Relaxed structures: Si0.71875Ge0.28125/Si0.15625Ge0.84375 on Ge(001)

Each layer is strained to the substrate's lattice, and an alloy is one quasirandom cell.

A superlattice of the two layers (Ge51Si45), relaxed in r2SCAN:
96
Lattice="7.9903 0 0 0 7.9903 0 0 0 32.834" pbc="T T T"
Si 0 0.013 0.715
Ge 3.996 0.038 0.693
Si 4 3.957 0.665
Si 7.987 3.982 0.698
Si 1.976 0.013 2.046
Si 6.016 0.032 2.032
Si 2.003 3.98 1.99
Si 5.989 3.961 1.996
Si 1.994 2.016 3.349
Si 1.998 5.972 3.323
Ge 5.992 5.984 3.345
Si 5.997 2.005 3.361
Si 0.008 2.03 4.672
Si 3.988 2.024 4.666
Si 0.034 5.961 4.675
Si 3.961 5.965 4.669
Ge 0.042 0 6.013
Si 4.006 3.999 6.003
Si 7.979 3.995 6.011
Ge 3.953 7.985 6.005
Si 5.992 4.002 7.322
Ge 1.998 3.997 7.375
Si 2.003 7.988 7.427
Ge 5.987 7.983 7.375
Si 2.02 1.986 8.728
Ge 5.968 2.039 8.725
Si 1.996 6.004 8.754
Ge 5.995 5.95 8.751
Ge 0.032 2.005 10.098
Si 3.962 2.031 10.078
Si 0.027 5.986 10.103
Si 3.968 5.96 10.084
Ge 3.986 0.001 11.411
Si 0.018 4.019 11.445
Si 3.974 3.995 11.431
Si 0.006 7.967 11.433
Si 6.014 0.019 12.74
Si 5.994 3.977 12.726
Si 1.994 4.003 12.781
Si 1.974 7.983 12.775
Si 1.989 1.993 14.08
Si 6 1.997 14.063
Si 1.992 5.998 14.109
Ge 5.996 5.993 14.084
Si 3.997 1.995 15.372
Si 7.987 1.975 15.398
Si 0.016 6.015 15.447
Si 3.978 5.996 15.421
Ge 3.999 0.013 16.755
Si 7.986 0.017 16.754
Ge 3.997 3.982 16.753
Ge 7.986 3.977 16.761
Ge 1.968 0.016 18.142
Ge 6.022 0.036 18.163
Ge 1.996 3.981 18.168
Ge 5.992 3.961 18.187
Ge 1.983 5.998 19.549
Ge 2.013 1.993 19.59
Si 5.98 1.993 19.581
Ge 6.006 5.998 19.553
Si 4.024 1.993 20.925
Ge 3.995 5.998 20.939
Ge 7.961 1.998 20.979
Ge 0 5.993 20.995
Ge 4.001 0.031 22.321
Si 7.986 0.004 22.345
Ge 4.001 3.965 22.321
Si 7.987 3.991 22.346
Ge 1.974 0.009 23.715
Ge 6.019 0.003 23.723
Ge 1.969 3.987 23.723
Ge 6.023 3.992 23.73
Ge 1.983 1.993 25.146
Ge 6.007 1.993 25.146
Ge 1.987 5.998 25.139
Ge 6.003 5.998 25.14
Ge 3.995 1.997 26.538
Ge 4 5.993 26.541
Ge 0 1.968 26.581
Ge 7.985 6.022 26.585
Ge 4 0.003 27.955
Si 7.985 0.007 27.974
Ge 4 3.993 27.957
Ge 7.985 3.988 27.967
Ge 1.976 0.003 29.343
Ge 6.015 0.032 29.369
Ge 1.997 3.993 29.364
Ge 5.992 3.964 29.39
Ge 2.018 1.995 30.773
Si 5.975 1.994 30.781
Ge 1.989 5.996 30.765
Ge 6.001 5.997 30.763
Si 4.018 2.014 32.128
Ge 7.967 1.994 32.16
Ge 3.998 5.975 32.164
Ge 7.988 5.996 32.197
